Relaxed structures: C2/c Ba2ZnO3(001) on C2/m Ga2O3(100)

1 cell of Ba2ZnO3(001) on 2 of Ga2O3(100), with [100] along [010]; the film is strained by +4.8% and +2.5% in the plane and −2.5% along its normal. The learned potential PET-MAD placed the film on the substrate, for up to three pairs of terminations. DFT then relaxed up to 6 Å on each side of the interface, with the rest of the substrate held and the rest of the film rigid, and the same atoms of each slab alone.

The interface (12 Ba, 32 Ga, 66 O and 6 Zn atoms), relaxed in r2SCAN+rVV10:
116
Lattice="-6.0793 0 0 -3.0397 -5.807 0 0 0 56" pbc="T T F"
O -7.601 -4.588 7.571
O -4.562 -4.588 7.571
O -4.56 -1.285 7.589
O -1.52 -1.285 7.589
Ga -6.081 -0.03 7.848
Ga -3.042 -0.03 7.848
Ga -7.6 -2.941 8.449
Ga -4.56 -2.941 8.449
O -6.08 -2.953 9.511
O -3.04 -2.953 9.511
O -6.079 -0.007 9.739
O -3.04 -0.007 9.739
Ga -4.559 -0.038 10.753
Ga -1.52 -0.038 10.753
Ga -6.081 -2.849 11.459
Ga -3.042 -2.849 11.459
O -4.561 -1.654 11.594
O -1.522 -1.654 11.594
O -7.6 -4.234 11.664
O -4.561 -4.234 11.664
O -6.079 -3.058 13.483
O -3.04 -3.058 13.483
O -6.079 -5.666 13.571
O -3.04 -5.666 13.571
Ga -7.599 -4.454 13.651
Ga -4.559 -4.454 13.651
Ga -6.079 -1.466 14.459
Ga -3.04 -1.466 14.459
O -4.559 -1.508 15.497
O -1.52 -1.508 15.497
O -7.599 -4.322 15.581
O -4.559 -4.322 15.581
Ga -6.079 -4.365 16.62
Ga -3.04 -4.365 16.62
Ga -4.559 -1.377 17.428
Ga -1.52 -1.377 17.428
O -6.079 -0.164 17.508
O -3.04 -0.164 17.508
O -6.079 -2.772 17.596
O -3.04 -2.772 17.596
O -4.559 -1.601 19.424
O -1.52 -1.601 19.424
O -7.599 -4.208 19.512
O -4.559 -4.208 19.512
Ga -6.079 -2.996 19.592
Ga -3.04 -2.996 19.592
Ga -4.559 -0.008 20.4
Ga -1.52 -0.008 20.4
O -6.079 -0.051 21.439
O -3.04 -0.051 21.439
O -6.079 -2.864 21.523
O -3.04 -2.864 21.523
Ga -7.599 -2.907 22.561
Ga -4.559 -2.907 22.561
Ga -6.079 -5.726 23.369
Ga -3.04 -5.726 23.369
O -7.599 -4.514 23.449
O -4.559 -4.514 23.449
O -4.559 -1.315 23.537
O -1.52 -1.315 23.537
O -6.059 -2.729 25.434
O -3.06 -2.729 25.439
O -6.099 -0.14 25.359
O -3.021 -0.143 25.357
Ga -4.56 -1.509 25.545
Ga -1.519 -1.55 25.536
Ga -6.004 -4.343 26.286
Ga -3.117 -4.341 26.295
O -7.598 -4.382 27.176
O -4.564 -4.374 27.432
O -4.562 -1.418 27.489
O -1.516 -1.415 27.477
Ga -6.084 -1.438 28.535
Ga -3.033 -1.443 28.529
Ga -7.584 -4.377 28.985
O -2.963 -3.081 29.407
O -9.019 -5.651 29.513
O -6.153 -5.634 29.468
O -6.179 -3.052 29.464
Ga -4.576 -4.359 29.551
O -4.536 -4.184 31.427
Ba -7.974 -3.981 31.931
Ba -4.843 -1.885 32.576
O -2.285 -1.625 32.656
Zn -4.901 -5.538 32.754
O -3.151 -5.488 33.801
O -6.233 -4.43 33.878
Zn -7.578 -5.478 34.932
Ba -1.513 -2.024 35.114
O -4.288 -1.624 35.26
Ba -4.502 -4.234 35.947
O -7.824 -4.325 36.536
O -1.359 -0.763 37.299
Ba -4.611 -0.864 37.845
O -4.921 -3.528 38.552
Ba -7.563 -3.069 38.79
Zn -4.572 -5.456 38.916
O -2.873 -5.454 39.971
O -2.873 -0.695 39.975
Zn -7.257 -5.457 41.03
Ba -4.262 -3.067 41.157
O -6.905 -3.529 41.395
Ba -1.14 -0.862 42.103
O -4.387 -0.765 42.645
O -4.006 -4.323 43.412
Ba -7.311 -4.248 43.993
O -1.519 -1.593 44.665
Ba -4.176 -2.012 44.863
Zn -4.247 -5.433 45.04
O -8.671 -5.469 46.127
O -5.565 -4.385 46.104
Zn -6.946 -5.47 47.245
Ba -6.939 -1.989 47.201
O -3.49 -1.593 47.403
Ba -3.756 -3.982 48.185
O -7.407 -4.07 48.467

The strained slab of C2/c Ba2ZnO3(001) alone (12 Ba, 18 O and 6 Zn atoms), relaxed in r2SCAN+rVV10:
36
Lattice="-6.0793 0 0 -3.0397 -5.807 0 0 0 30.24" pbc="T T F"
O -4.418 -4.092 6.627
Ba -8.055 -4.017 6.932
O -2.262 -1.625 7.701
Zn -4.885 -5.499 7.841
Ba -4.88 -2.014 7.915
O -3.159 -5.501 8.973
O -6.275 -4.403 8.985
Zn -7.58 -5.462 10.061
Ba -1.566 -2.038 10.232
O -4.228 -1.628 10.438
Ba -4.516 -4.282 11.108
O -7.823 -4.344 11.684
O -1.358 -0.782 12.447
Ba -4.61 -0.883 12.993
O -4.92 -3.548 13.699
Ba -7.562 -3.088 13.938
Zn -4.571 -5.475 14.064
O -2.872 -5.473 15.119
O -2.872 -0.714 15.123
Zn -7.256 -5.476 16.178
Ba -4.261 -3.086 16.305
O -6.904 -3.549 16.542
Ba -1.139 -0.881 17.251
O -4.386 -0.784 17.793
O -4.005 -4.343 18.56
Ba -7.31 -4.267 19.141
O -1.518 -1.612 19.813
Ba -4.175 -2.031 20.01
Zn -4.245 -5.452 20.188
O -8.67 -5.488 21.275
O -5.564 -4.404 21.252
Ba -6.938 -2.008 22.348
Zn -6.944 -5.49 22.393
O -3.489 -1.612 22.551
Ba -3.755 -4.002 23.333
O -7.405 -4.09 23.615
